Relaxed surfaces of LaSr2Al2O7 (I4/mmm)

Miller indices refer to the conventional cell with roughly a = 3.8 Å, c = 20.1 Å. A slab's termination, or an adsorbate's site, needn't be the most stable one. Unless it was free, the lattice is the bulk crystal's, which may come from another functional.

A (001) slab (4 Al, 2 La, 14 O and 4 Sr atoms, net moment 2 μB), relaxed in r2SCAN:
24
Lattice="3.793 0 0 0 3.793 0 0 0 33.3223" pbc="T T F"
O 0 0 7.832
Sr 1.897 1.897 7.996
Al 0 0 9.715
O 1.897 0 9.804
O 0 1.897 9.804
O 0 0 11.641
La 1.897 1.897 11.665
O 1.897 0 13.477
O 0 1.897 13.477
Al 0 0 13.595
Sr 1.897 1.897 15.34
O 0 0 15.483
O 1.897 1.897 17.84
Sr 0 0 17.983
Al 1.897 1.897 19.727
O 1.897 0 19.845
O 0 1.897 19.845
La 0 0 21.657
O 1.897 1.897 21.681
O 1.897 0 23.518
O 0 1.897 23.518
Al 1.897 1.897 23.607
Sr 0 0 25.326
O 1.897 1.897 25.49

A (101) slab (12 Al, 6 La, 42 O and 12 Sr atoms, net moment 1.6 μB), relaxed in r2SCAN:
72
Lattice="7.5861 0 0 -1.8965 10.1982 0 0 0 26.8206" pbc="T T F"
O 1.258 2.078 7.155
O 2.307 1.432 7.78
O 5.63 1.724 7.827
Al -0.312 2.233 8.243
Al 4.006 2.211 8.318
O 3.768 3.858 8.723
O -0.131 3.874 8.753
Sr -0.014 6.246 9.145
Sr 3.789 6.231 9.138
O 1.899 8.087 9.264
O 5.689 8.08 9.271
O 0.055 1.267 9.673
O 3.808 1.318 9.841
La 0.003 9.75 9.812
La 3.809 9.756 9.804
Sr 1.866 3.302 10.394
Sr 5.668 3.37 10.555
O 1.892 5.737 10.793
O 5.68 5.753 10.831
Al 1.896 7.595 11.188
Al 5.686 7.599 11.204
O -0.003 7.692 11.215
O 3.792 7.696 11.209
O 1.899 9.498 11.532
O 5.686 9.508 11.53
O 1.887 1.089 11.791
O 5.706 1.099 11.784
Al 0.005 1.175 11.942
Al 3.792 1.182 11.902
O 0.004 3.046 12.181
O 3.779 3.055 12.206
Sr 3.781 5.548 12.742
Sr 0.002 5.54 12.764
O 1.896 7.325 13.072
O 5.684 7.338 13.092
La 0 9.14 13.41
La 3.793 9.14 13.41
O 3.799 0.744 13.728
O 0 0.757 13.749
Sr 1.895 2.542 14.056
Sr 5.701 2.534 14.079
O 1.892 5.036 14.64
O 5.704 5.027 14.614
Al 1.891 6.907 14.879
Al 5.691 6.9 14.919
O 0.009 6.993 15.03
O 3.777 6.983 15.037
O 1.9 8.772 15.291
O 5.687 8.783 15.289
O 1.9 0.39 15.606
O 5.69 0.386 15.612
Al 0 0.487 15.633
Al 3.797 0.483 15.617
O 0.005 2.345 16.028
O 3.803 2.329 15.989
Sr 3.815 4.712 16.265
Sr 0.03 4.78 16.427
O 5.675 6.764 16.979
La -0.003 8.53 17.009
La 3.777 8.524 17.017
O 1.841 6.816 17.148
O 3.793 0.002 17.55
O 5.687 10.194 17.557
Sr 1.911 1.836 17.676
Sr 5.694 1.851 17.682
O 2.027 4.208 18.068
O 5.715 4.224 18.097
Al 5.476 5.871 18.503
Al 2.209 5.849 18.578
O 3.853 6.358 18.994
O -0.411 6.65 19.041
O 0.639 6.004 19.666
